Relaxed crystal structures

PbCO3 (Pmmn), relaxed in r2SCAN+rVV10:
{"group": "Pmmn", "origin": 2, "cell": {"a": 5.084, "b": 5.231, "c": 4.543}, "sites": [["Pb", "2b", 0.25, 0.75, 0.3574], ["C", "2a", 0.25, 0.25, 0.0252], ["O", "2a", 0.25, 0.25, 0.3103], ["O", "4e", 0.25, 0.464, 0.8864]]}

PbCO3 (P21/m), relaxed in r2SCAN+rVV10:
{"group": "P2_1/m", "cell": {"a": 4.423, "b": 5.092, "c": 6.333, "beta": 108.4}, "sites": [["Pb", "2e", 0.5997, 0.75, 0.7692], ["C", "2e", 0.9741, 0.25, 0.7431], ["O", "2e", 0.6689, 0.25, 0.6397], ["O", "4f", 0.1171, 0.4701, 0.8006]]}

PbC2O4 (P42/mnm), relaxed in r2SCAN+rVV10:
{"group": "P4_2/mnm", "cell": {"a": 5.514, "c": 6.537}, "sites": [["Pb", "2b", 0, 0, 0.5], ["C", "4f", 0.1004, 0.1004, 0], ["O", "8j", 0.1767, 0.1767, 0.169]]}

Ba2(C2O4)F2 (C2/m), relaxed in r2SCAN+rVV10:
{"group": "C2/m", "cell": {"a": 6.25, "b": 6.347, "c": 8.293, "beta": 100.41}, "sites": [["Ba", "4i", 0.7117, 0, 0.3176], ["F", "4h", 0, 0.254, 0.5], ["C", "4g", 0, 0.1232, 0], ["O", "8j", 0.9608, 0.2125, 0.1264]]}

Pb2(C2O4)F2 (C2/m), relaxed in r2SCAN+rVV10:
{"group": "C2/m", "cell": {"a": 5.996, "b": 6.125, "c": 7.966, "beta": 98.81}, "sites": [["Pb", "4i", 0.2258, 0, 0.32], ["C", "4g", 0, 0.3733, 0], ["O", "8j", 0.0482, 0.2801, 0.8699], ["F", "4h", 0, 0.2607, 0.5]]}

BaPb(CO3)2 (P-1), relaxed in r2SCAN+rVV10:
{"group": "P-1", "cell": {"a": 6.509, "b": 10.387, "c": 4.451, "alpha": 90.2, "beta": 106.88, "gamma": 89.07}, "sites": [["Pb", "2i", 0.2265, 0.3807, 0.388], ["Ba", "2i", 0.2364, 0.8726, 0.3832], ["C", "2i", 0.2414, 0.1321, -0.0027], ["C", "2i", 0.2519, 0.6166, -0.0062], ["O", "2i", 0.3551, 0.1298, 0.2875], ["O", "2i", 0.3668, 0.6076, 0.2844], ["O", "2i", 0.1718, 0.2407, 0.8641], ["O", "2i", 0.1857, 0.0257, 0.8491], ["O", "2i", 0.1667, 0.5136, 0.8496], ["O", "2i", 0.2103, 0.7263, 0.8595]]}
